Relaxed structures from a DFT study of these cases:
- an O vacancy with added 2 H near the interface of amorphous HfO2 on amorphous In3GaZn2O8
- an O vacancy near the interface of amorphous HfO2 on amorphous In3GaZn2O8

They can include metastable forms and reference structures, such as a clean host or a free molecule. Learned potentials proposed many of the starting structures, and made any amorphous part.

A periodic cell (Ga10H2Hf40In30O159Zn20, charge +4), relaxed in r2SCAN:
261
Lattice="11 0 0 0 11 0 0 0 26.6804" pbc="T T T"
O 5.194 3.309 0.033
In 1.723 9.256 0.228
O 4.32 5.824 0.352
O 5.037 0.021 0.528
Ga 0.831 4.083 0.735
O 3.466 8.29 0.756
In 9.637 1.845 0.926
O 10.512 5.398 0.943
O 0.459 7.746 1.113
Zn 4.871 1.805 1.196
O 7.014 5.401 1.394
Zn 6.919 7.444 1.432
O 7.374 9.659 1.49
O 8.884 7.366 1.684
In 9.561 9.427 1.774
O 0.551 2.619 1.898
In 4.834 9.512 1.947
O 0.637 10.197 1.863
Zn 7.165 0.55 1.953
In 1.82 0.933 1.986
Zn 5.724 4.107 1.955
O 1.926 4.977 2.075
In 3.634 6.54 2.138
In 8.846 5.242 2.322
O 6.41 2.31 2.418
Ga 0.713 6.412 2.388
O 9.186 0.435 2.467
O 3.494 2.063 2.624
O 9.112 3.196 2.779
O 5.384 7.634 2.809
O 3.067 10.35 2.957
Zn 3.041 3.805 3.32
O 4.627 4.967 3.341
O 2.074 7.293 3.341
O 5.72 10.804 3.477
In 1.445 9.206 3.618
O 10.546 5.811 3.695
Zn 7.616 2.43 3.893
In 10.959 3.45 3.904
O 10.213 9.112 3.903
Zn 4.086 0.724 3.987
O 0.734 1.259 4.127
O 7.939 5.609 4.266
In 9.985 0.192 4.442
In 5.813 6.43 4.557
In 9.266 7.343 4.624
In 6.849 9.946 4.918
O 8.065 0.689 5.006
O 1.901 3.575 4.959
O 7.292 8.019 4.969
O 3.777 6.621 5.594
O 7.084 3.095 5.652
O 9.869 3.62 5.679
O 1.734 9.124 5.707
O 3.457 0.751 5.813
Ga 8.136 4.611 5.846
In 1.562 1.518 6.023
O 4.685 9.261 6.121
Ga 3.141 8.168 6.244
In 2.561 5.072 6.274
O 6.303 5.479 6.354
O 10.739 0.168 6.468
O 9.851 7.949 6.543
H 5.365 8.799 6.634
Zn 5.491 3.652 6.88
Zn 0.211 9.255 6.883
Ga 4.69 0.089 7.032
In 7.572 1.456 6.951
O 6.731 10.416 7.022
O 5.529 1.728 7.392
O 8.793 5.264 7.495
O 0.964 5.494 7.473
O 3.803 4.205 7.612
In 10.56 3.94 7.687
O 0.984 2.218 7.934
Ga 9.173 7.013 7.923
Zn 6.35 6.076 8.143
O 9.03 2.29 8.153
O 2.939 7.886 8.157
In 10.445 0.626 8.539
H 3.756 7.441 8.467
O 7.548 7.567 8.682
O 0.659 9.781 8.75
O 4.352 10.553 8.752
O 6.313 4.134 8.859
In 7.181 9.694 8.943
Zn 1.383 6.559 9.054
O 10.434 7.053 9.298
Zn 5.336 1.321 9.382
Zn 2.052 2.14 9.525
O 9.186 10.019 9.515
O 7.127 0.777 9.579
In 4.32 4.483 9.647
In 2.599 9.754 9.642
In 8.064 3.556 9.707
O 5.163 6.553 9.723
O 10.094 4.287 9.811
O 3.964 2.452 9.938
Ga 10.552 8.837 10.206
O 2.622 5.659 10.273
O 10.402 1.224 10.512
O 2.243 0.513 10.678
O 1.42 8.093 10.683
Ga 9.783 5.976 10.824
O 6.466 9.157 10.846
In 6.967 7.128 10.937
O 7.992 5.323 11.145
In 8.484 0.588 11.172
In 3.728 7.194 11.243
O 1.606 2.991 11.255
O 9.101 7.745 11.28
O 3.681 9.237 11.454
O 8.389 2.705 11.633
In 10.544 3.052 11.659
Ga 5.26 10.107 11.835
Zn 0.752 0.429 11.891
In 3.575 1.932 11.977
O 10.801 9.702 12.011
O 4.063 4.127 12.055
O 5.441 0.911 12.197
In 2.013 4.804 12.17
O 10.847 5.276 12.182
O 5.44 6.797 12.517
In 1.282 8.362 12.825
Zn 8.023 4.213 12.889
O 7.946 10.642 12.907
O 2.615 6.65 13.119
In 9.113 8.831 13.101
O 10.758 1.527 13.168
Ga 5.003 5.126 13.262
O 2.565 0.972 13.526
O 5.235 9.846 13.721
O 6.379 4.071 13.771
O 10.666 7.517 13.852
O 1.196 3.941 13.964
O 7.735 7.667 14.034
Zn 5.896 7.999 14.087
Hf 6.384 0.47 14.294
O 9.204 4.518 14.378
Hf 10.929 5.594 14.403
Zn 3.355 10.402 14.393
O 2.261 8.775 14.639
Hf 1.18 2.039 14.725
Zn 9.827 0.71 14.774
O 4.314 5.338 14.974
O 5.156 1.932 15.072
O 8.105 0.391 15.365
Hf 3.13 7.029 15.39
O 0.531 10.941 15.361
Zn 8.27 6.746 15.596
O 10.452 2.414 15.701
O 4.891 8.007 15.705
Hf 5.807 3.906 15.774
O 1.461 5.949 15.803
O 2.466 2.396 16.226
O 9.962 5.946 16.237
O 5.876 10.798 16.192
O 7.466 2.77 16.32
O 3.12 10.724 16.313
Hf 9.228 3.851 16.443
O 6.942 5.451 16.372
Hf 1.357 9.741 16.728
Hf 4.337 1.223 16.883
O 7.634 7.967 17.045
Hf 7.79 0.913 17.333
O 4.67 3.411 17.341
O 2.491 7.857 17.262
Hf 5.811 8.963 17.25
O 10.797 8.292 17.373
O 0.13 4.137 17.582
O 9.492 10.697 17.65
Hf 0.64 6.42 17.668
Hf 2.005 3.332 17.923
O 9.217 2.099 18.233
O 8.608 4.653 18.208
O 5.952 1.295 18.329
Hf 9.044 8.819 18.345
Hf 7.066 6.033 18.358
O 5.306 7.408 18.444
O 4.495 9.937 18.543
O 7.233 10.051 18.531
O 1.289 10.683 18.489
O 3.357 1.9 18.686
O 2.185 5.202 18.706
O 0.878 2.152 19.119
Hf 10.475 0.58 19.244
Hf 10.043 3.695 19.436
O 5.972 4.832 19.359
Hf 3.62 8.172 19.422
Hf 5.234 3.018 19.463
O 10.677 5.89 19.498
O 8.342 7.198 19.484
O 1.502 7.735 19.738
O 10.008 9.5 20.002
Hf 2.502 0.693 20.114
Hf 5.908 10.739 20.063
O 6.818 2.442 20.519
Hf 1.531 5.791 20.647
O 4.514 1.059 20.746
O 9.814 1.96 20.697
O 8.711 4.518 20.734
O 3.626 6.591 20.68
O 2.718 9.728 20.756
O 5.084 9.06 20.922
O 0.631 0.203 21.01
O 0.484 4.004 21.031
Hf 9.297 6.361 21.14
O 4.285 3.705 21.163
Hf 0.708 9.086 21.198
O 7.347 10.691 21.398
O 2.297 1.942 21.736
O 0.109 6.984 21.882
Hf 7.49 3.493 21.996
Hf 0.306 2.159 22.081
O 8.021 7.622 22.082
Hf 4.393 5.496 22.242
O 6.409 5.212 22.39
O 2.256 5.622 22.546
Hf 3.902 9.147 22.607
Hf 8.223 9.532 22.648
Hf 4.149 2.166 22.671
O 1.964 8.558 22.828
O 10.235 9.409 22.794
O 4.195 0.043 23.135
O 8.853 5.385 23.095
O 6.202 2.363 23.277
O 8.92 2.611 23.262
O 4.811 7.389 23.297
O 0.623 0.68 23.729
O 4.061 4.056 23.665
O 0.448 3.264 23.814
Hf 7.247 6.602 23.782
Hf 1.349 6.86 23.82
O 7.282 8.656 24.257
O 8.623 10.906 24.26
Hf 9.737 4.201 24.524
O 3.238 1.854 24.6
Hf 7.551 1.69 24.653
Hf 10.525 10.259 24.68
O 6.135 0.196 24.943
O 10.926 5.913 24.918
O 3.696 9.21 24.884
O 5.743 5.8 25.007
O 2.804 6.297 25.06
O 0.57 8.501 25.24
Hf 4.123 0.125 25.268
Hf 1.185 1.912 25.265
O 8.04 3.49 25.486
O 8.393 6.284 25.519
Hf 3.861 4.368 25.632
Hf 4.476 7.405 25.596
Hf 7.288 9.862 26.036
O 10.843 0.587 26.193
O 10.598 3.146 26.191
Zn 6.921 4.842 26.239
O 9.291 9.143 26.238
O 2.169 3.538 26.289
Hf 10.054 7.122 26.358
O 2.381 0.332 26.543
O 6.039 8.302 26.553
O 7.932 0.945 26.652

A periodic cell (Ga10H2Hf40In30O159Zn20, charge +4), relaxed in r2SCAN:
261
Lattice="11 0 0 0 11 0 0 0 26.6804" pbc="T T T"
O 5.186 3.335 0.023
In 1.703 9.27 0.232
O 4.304 5.84 0.357
O 5.021 0.039 0.512
Ga 0.816 4.105 0.719
O 3.446 8.306 0.754
In 9.612 1.867 0.911
O 10.489 5.41 0.936
O 0.444 7.756 1.105
Zn 4.858 1.824 1.174
O 6.987 5.436 1.394
Zn 6.907 7.49 1.451
O 7.377 9.666 1.473
O 8.877 7.385 1.693
In 9.568 9.435 1.767
O 0.526 2.646 1.88
Zn 5.692 4.14 1.949
In 4.796 9.538 1.933
O 0.636 10.198 1.879
Zn 7.147 0.543 1.977
In 1.784 0.952 1.979
O 1.91 5.006 2.051
In 3.628 6.564 2.145
In 8.823 5.265 2.308
O 9.178 0.443 2.436
O 6.386 2.338 2.39
Ga 0.704 6.435 2.386
O 3.458 2.102 2.582
O 9.081 3.217 2.77
O 5.361 7.67 2.812
O 3.045 10.391 2.967
Zn 3.01 3.83 3.304
O 4.608 4.991 3.36
O 2.063 7.301 3.352
O 5.686 10.85 3.42
O 10.535 5.834 3.695
In 1.471 9.221 3.669
Zn 7.574 2.441 3.865
In 10.926 3.499 3.878
O 10.257 9.121 3.921
Zn 4.066 0.785 3.961
O 0.642 1.316 4.112
O 7.956 5.609 4.268
In 9.921 0.19 4.417
In 5.837 6.45 4.567
In 9.26 7.374 4.613
O 7.954 0.64 4.903
O 1.859 3.688 4.939
O 7.303 8.045 4.863
In 6.613 9.905 4.97
O 3.886 6.75 5.621
O 3.358 1.044 5.75
O 7.124 3.079 5.659
O 9.883 3.572 5.7
Ga 8.151 4.617 5.845
O 1.861 9.164 5.756
In 1.431 1.658 5.99
O 4.825 9.571 6.114
In 2.648 5.175 6.23
O 6.348 5.454 6.35
Ga 3.416 8.368 6.278
O 10.667 0.18 6.464
O 9.755 8.097 6.573
H 8.42 9.569 6.83
In 7.755 1.408 6.853
Zn 5.555 3.537 6.855
Zn 0.292 9.27 6.851
Ga 4.398 0.174 6.963
O 7.632 10.12 7.039
O 5.708 1.453 7.264
O 3.858 4.14 7.513
O 8.864 5.289 7.459
O 1.038 5.516 7.457
In 10.606 3.973 7.694
Ga 9.2 7.026 7.932
O 0.967 2.224 7.958
Zn 6.36 6.057 8.123
O 9.05 2.266 8.184
O 3.059 7.949 8.167
H 3.866 7.5 8.493
In 10.461 0.601 8.566
O 7.578 7.507 8.74
O 0.666 9.771 8.739
O 4.216 10.662 8.702
O 6.332 4.041 8.804
Zn 1.432 6.584 9.036
In 7.237 9.62 9.055
Zn 5.366 1.28 9.306
O 10.463 7.037 9.293
Zn 2.071 2.096 9.521
O 7.11 0.668 9.621
In 4.327 4.449 9.577
O 9.227 9.997 9.625
In 8.08 3.528 9.706
O 5.207 6.48 9.725
In 2.591 9.736 9.656
O 10.11 4.275 9.801
O 3.998 2.422 9.887
O 2.656 5.644 10.245
Ga 10.583 8.806 10.236
O 10.433 1.211 10.532
O 2.255 0.496 10.704
O 1.422 8.069 10.668
Ga 9.809 5.947 10.818
O 6.418 9.068 10.882
In 6.992 7.059 10.975
O 8.02 5.27 11.15
In 8.518 0.568 11.201
O 1.632 2.98 11.235
In 3.775 7.16 11.232
O 9.127 7.703 11.296
O 3.679 9.203 11.458
O 8.406 2.675 11.628
In 10.57 3.035 11.659
Zn 0.774 0.409 11.927
Ga 5.255 10.079 11.863
In 3.596 1.913 11.953
O 4.079 4.09 12.041
O 10.838 9.674 12.046
O 5.444 0.881 12.217
In 2.038 4.787 12.151
O 10.871 5.246 12.176
O 5.457 6.752 12.529
In 1.315 8.33 12.828
Zn 8.039 4.168 12.899
O 7.945 10.594 12.91
O 2.641 6.626 13.1
In 9.139 8.8 13.115
O 10.762 1.518 13.179
Ga 5.009 5.08 13.262
O 2.577 0.959 13.518
O 5.238 9.815 13.74
O 6.391 4.035 13.775
O 10.692 7.483 13.851
O 1.223 3.921 13.953
O 7.75 7.627 14.023
Zn 5.912 7.967 14.096
Hf 6.387 0.449 14.3
O 9.224 4.484 14.377
Hf 10.947 5.563 14.402
Zn 3.357 10.389 14.396
O 2.284 8.748 14.641
Hf 1.202 2.026 14.724
Zn 9.846 0.697 14.799
O 4.322 5.31 14.972
O 5.165 1.913 15.081
O 8.114 0.393 15.361
Hf 3.146 7.008 15.399
O 0.548 10.919 15.357
Zn 8.28 6.725 15.6
O 10.48 2.4 15.713
O 4.908 7.978 15.714
Hf 5.816 3.89 15.781
O 1.475 5.925 15.803
O 2.479 2.383 16.229
O 9.973 5.926 16.23
O 5.889 10.783 16.198
O 7.476 2.761 16.326
O 3.129 10.708 16.314
Hf 9.243 3.831 16.448
O 6.939 5.444 16.373
Hf 1.368 9.724 16.733
Hf 4.343 1.207 16.889
O 7.644 7.959 17.038
Hf 7.794 0.903 17.333
O 4.676 3.401 17.346
O 2.501 7.842 17.264
Hf 5.82 8.95 17.255
O 10.803 8.28 17.369
O 0.136 4.129 17.588
O 9.497 10.691 17.645
Hf 0.644 6.405 17.667
Hf 2.012 3.323 17.924
O 9.224 2.094 18.229
O 8.615 4.647 18.204
O 5.958 1.286 18.331
Hf 9.05 8.812 18.342
Hf 7.07 6.023 18.359
O 5.315 7.402 18.453
O 4.5 9.933 18.539
O 7.239 10.04 18.533
O 1.292 10.674 18.487
O 3.361 1.891 18.685
O 2.189 5.195 18.706
O 0.886 2.143 19.119
Hf 10.479 0.576 19.241
Hf 10.045 3.692 19.44
O 5.978 4.825 19.36
Hf 3.625 8.17 19.425
Hf 5.236 3.012 19.466
O 10.679 5.889 19.496
O 8.344 7.195 19.481
O 1.506 7.734 19.737
O 10.011 9.497 19.998
Hf 2.504 0.691 20.116
Hf 5.909 10.736 20.062
O 6.823 2.441 20.515
Hf 1.532 5.791 20.646
O 4.517 1.06 20.744
O 9.817 1.957 20.693
O 8.711 4.519 20.732
O 3.627 6.586 20.677
O 2.721 9.726 20.754
O 5.085 9.059 20.922
O 0.632 0.199 21.009
O 0.485 4.003 21.027
Hf 9.294 6.364 21.141
O 4.285 3.706 21.162
Hf 0.708 9.085 21.196
O 7.349 10.697 21.394
O 2.295 1.943 21.731
O 0.106 6.987 21.878
Hf 7.482 3.499 21.992
Hf 0.306 2.158 22.079
O 8.016 7.627 22.077
Hf 4.39 5.5 22.244
O 6.404 5.218 22.388
O 2.252 5.627 22.545
Hf 3.9 9.151 22.607
Hf 8.22 9.536 22.646
Hf 4.145 2.17 22.671
O 1.961 8.562 22.826
O 10.231 9.413 22.791
O 4.187 0.048 23.127
O 8.847 5.396 23.09
O 6.194 2.37 23.27
O 8.91 2.619 23.257
O 4.81 7.393 23.293
O 0.616 0.687 23.725
O 4.055 4.06 23.665
O 0.439 3.27 23.805
Hf 7.236 6.611 23.779
Hf 1.343 6.866 23.819
O 7.277 8.663 24.252
O 8.617 10.915 24.255
Hf 9.725 4.208 24.516
Hf 7.541 1.696 24.649
O 3.227 1.859 24.594
Hf 10.517 10.266 24.677
O 6.125 0.203 24.931
O 10.918 5.919 24.914
O 3.689 9.214 24.876
O 5.732 5.811 25.008
O 2.797 6.305 25.057
O 0.564 8.508 25.235
Hf 4.11 0.13 25.261
Hf 1.175 1.92 25.262
O 8.027 3.501 25.48
O 8.383 6.29 25.514
Hf 3.847 4.386 25.628
Hf 4.469 7.415 25.599
Hf 7.281 9.875 26.032
O 10.83 0.596 26.191
O 10.585 3.158 26.178
Zn 6.908 4.852 26.242
O 9.285 9.15 26.229
O 2.155 3.55 26.278
Hf 10.043 7.13 26.349
O 2.364 0.34 26.534
O 6.024 8.321 26.548
O 7.912 0.959 26.643

A periodic cell (Ga10H2Hf40In30O159Zn20, charge +4), relaxed in r2SCAN:
261
Lattice="11 0 0 0 11 0 0 0 26.6804" pbc="T T T"
O 5.179 3.306 0.026
In 1.729 9.252 0.242
O 4.334 5.824 0.356
O 5.041 10.998 0.512
Ga 0.818 4.085 0.705
O 3.48 8.292 0.773
In 9.618 1.848 0.912
O 10.49 5.396 0.916
O 0.457 7.736 1.084
Zn 4.869 1.784 1.173
O 6.993 5.413 1.4
Zn 6.93 7.463 1.449
O 7.378 9.652 1.492
O 8.891 7.376 1.743
In 9.591 9.425 1.769
O 0.531 2.632 1.875
Zn 5.691 4.109 1.931
O 0.665 10.159 1.904
Zn 7.177 0.524 2.024
In 1.781 0.929 1.992
O 1.937 4.991 2.008
In 4.837 9.516 1.963
In 3.646 6.551 2.135
In 8.832 5.253 2.307
Ga 0.73 6.41 2.35
O 9.206 0.423 2.438
O 6.382 2.312 2.397
O 3.462 2.076 2.577
O 9.075 3.214 2.768
O 5.42 7.642 2.869
O 3.071 10.368 2.964
Zn 2.989 3.802 3.289
O 2.072 7.277 3.331
O 4.596 4.962 3.351
O 5.709 10.815 3.463
O 10.581 5.774 3.66
In 1.515 9.199 3.713
Zn 7.573 2.451 3.875
In 10.919 3.468 3.882
O 10.247 9.099 3.921
Zn 4.066 0.762 3.968
O 0.622 1.309 4.118
O 7.973 5.714 4.281
In 9.911 0.163 4.454
In 5.716 6.398 4.595
In 9.391 7.314 4.6
O 7.976 0.721 4.885
O 1.846 3.678 4.919
In 6.58 10.044 5.129
O 7.294 8.082 5.161
O 3.823 6.775 5.649
O 3.344 1.039 5.741
O 7.102 3.121 5.654
O 9.869 3.657 5.695
Ga 8.154 4.638 5.835
O 1.833 9.134 5.781
In 1.421 1.635 6.003
H 7.425 8.038 6.123
O 4.746 9.576 6.146
In 2.572 5.199 6.202
O 6.338 5.482 6.344
O 10.694 0.173 6.472
O 9.873 7.925 6.54
Ga 3.363 8.352 6.474
Zn 5.499 3.578 6.82
In 7.674 1.424 6.891
Zn 0.268 9.256 6.881
Ga 4.388 0.205 6.987
O 7.427 10.313 7.042
O 5.607 1.59 7.279
O 3.806 4.173 7.475
O 8.781 5.282 7.518
O 0.991 5.503 7.466
In 10.57 3.964 7.719
O 0.933 2.225 7.958
Ga 9.261 7.007 7.969
O 9.028 2.311 8.166
Zn 6.532 5.986 8.154
O 2.989 7.979 8.281
In 10.398 0.599 8.558
O 7.614 7.53 8.74
O 4.228 10.717 8.729
O 0.604 9.778 8.778
O 6.273 4.128 8.886
Zn 1.518 6.7 8.931
H 4.458 7.167 8.925
In 7.222 9.709 8.955
Zn 5.346 1.327 9.318
O 10.512 7.051 9.326
Zn 2.019 2.07 9.528
In 4.221 4.46 9.521
O 5.059 6.633 9.523
O 7.121 0.81 9.636
In 2.594 9.717 9.609
In 8.037 3.5 9.729
O 9.182 10.025 9.667
O 10.072 4.278 9.825
O 3.944 2.443 9.879
O 2.625 5.672 10.258
Ga 10.576 8.84 10.266
O 10.408 1.239 10.523
O 2.236 0.481 10.693
Ga 9.825 5.955 10.813
O 1.415 8.114 10.77
O 6.436 9.143 10.81
In 7.073 7.187 11.013
O 7.991 5.334 11.126
In 8.501 0.581 11.21
O 1.611 2.984 11.245
In 3.654 7.218 11.263
O 9.169 7.729 11.325
O 3.699 9.25 11.442
O 8.395 2.706 11.664
In 10.551 3.049 11.668
Ga 5.266 10.117 11.831
Zn 0.756 0.427 11.906
In 3.575 1.921 11.939
O 4.058 4.11 12.027
O 10.793 9.722 12.088
O 5.436 0.912 12.218
In 2.019 4.795 12.16
O 10.857 5.266 12.198
O 5.427 6.77 12.42
Zn 8.038 4.232 12.889
In 1.266 8.379 12.884
O 7.909 10.6 12.911
O 2.603 6.644 13.141
O 10.76 1.532 13.182
Ga 5.006 5.104 13.223
In 9.124 8.834 13.153
O 2.578 0.976 13.524
O 5.238 9.828 13.717
O 6.389 4.076 13.756
O 10.659 7.516 13.907
O 1.217 3.939 13.967
O 7.713 7.59 13.954
Zn 5.882 7.975 14.056
Hf 6.382 0.461 14.291
O 9.211 4.518 14.385
Hf 10.942 5.583 14.417
Zn 3.364 10.405 14.39
Hf 1.2 2.04 14.721
O 2.276 8.77 14.672
Zn 9.843 0.719 14.801
O 4.331 5.336 14.943
O 5.163 1.932 15.07
O 8.113 0.388 15.357
Hf 3.141 7.01 15.399
O 0.543 10.933 15.361
Zn 8.261 6.724 15.567
O 10.475 2.419 15.712
O 4.907 7.989 15.689
Hf 5.814 3.9 15.759
O 1.472 5.935 15.821
O 2.478 2.4 16.229
O 9.963 5.938 16.245
O 5.88 10.793 16.187
O 7.473 2.764 16.31
O 3.13 10.728 16.31
O 6.945 5.443 16.368
Hf 9.233 3.845 16.45
Hf 1.373 9.733 16.724
Hf 4.343 1.228 16.879
O 7.646 7.97 17.008
Hf 5.817 8.955 17.239
Hf 7.792 0.907 17.326
O 4.689 3.413 17.337
O 2.516 7.848 17.276
O 10.81 8.289 17.367
O 0.128 4.134 17.595
O 9.495 10.692 17.64
Hf 0.641 6.414 17.681
Hf 2 3.327 17.927
O 9.219 2.092 18.229
O 8.603 4.64 18.213
O 5.957 1.289 18.324
Hf 9.049 8.812 18.328
Hf 7.064 6.024 18.353
O 5.315 7.4 18.432
O 4.5 9.925 18.536
O 7.235 10.039 18.52
O 1.296 10.677 18.485
O 3.363 1.903 18.684
O 2.187 5.194 18.712
O 0.882 2.139 19.117
Hf 10.478 0.57 19.239
Hf 10.039 3.686 19.442
O 5.975 4.833 19.366
Hf 3.617 8.16 19.406
Hf 5.239 3.015 19.459
O 10.673 5.884 19.503
O 8.341 7.195 19.471
O 1.496 7.723 19.729
O 10.014 9.491 19.988
Hf 2.508 0.682 20.105
Hf 5.91 10.726 20.056
O 6.824 2.443 20.512
O 4.519 1.049 20.739
O 9.817 1.949 20.694
O 8.715 4.516 20.742
Hf 1.528 5.784 20.651
O 3.624 6.588 20.678
O 2.721 9.714 20.742
O 5.09 9.051 20.917
O 0.636 0.191 21.005
O 0.489 3.994 21.026
Hf 9.291 6.364 21.138
O 4.287 3.696 21.16
Hf 0.706 9.078 21.191
O 7.352 10.689 21.388
O 2.301 1.93 21.728
O 0.106 6.98 21.88
Hf 7.482 3.492 21.994
Hf 0.313 2.147 22.074
O 8.014 7.626 22.077
Hf 4.393 5.488 22.236
O 6.407 5.213 22.386
O 2.257 5.62 22.549
Hf 3.906 9.136 22.595
Hf 4.149 2.155 22.668
Hf 8.216 9.535 22.651
O 1.964 8.555 22.82
O 10.228 9.406 22.789
O 4.195 0.029 23.127
O 8.847 5.393 23.097
O 6.197 2.36 23.271
O 8.912 2.611 23.257
O 4.814 7.382 23.293
O 0.617 0.672 23.725
O 4.059 4.048 23.663
O 0.446 3.254 23.802
Hf 7.239 6.607 23.777
Hf 1.355 6.863 23.821
O 7.272 8.66 24.258
O 8.622 10.908 24.261
Hf 9.735 4.19 24.508
O 3.232 1.838 24.589
Hf 7.544 1.688 24.654
Hf 10.521 10.253 24.679
O 6.13 0.195 24.933
O 10.92 5.912 24.9
O 3.693 9.197 24.884
O 5.741 5.796 25.002
O 2.804 6.299 25.07
O 0.572 8.499 25.236
Hf 4.118 0.112 25.262
Hf 1.184 1.9 25.26
O 8.034 3.494 25.48
O 8.38 6.296 25.524
Hf 3.856 4.372 25.626
Hf 4.486 7.402 25.597
Hf 7.28 9.871 26.048
O 10.844 0.573 26.199
O 10.587 3.135 26.171
Zn 6.926 4.854 26.239
O 9.285 9.136 26.238
O 2.157 3.539 26.258
Hf 10.056 7.118 26.335
O 2.377 0.324 26.541
O 7.918 0.945 26.649
O 6.043 8.293 26.562
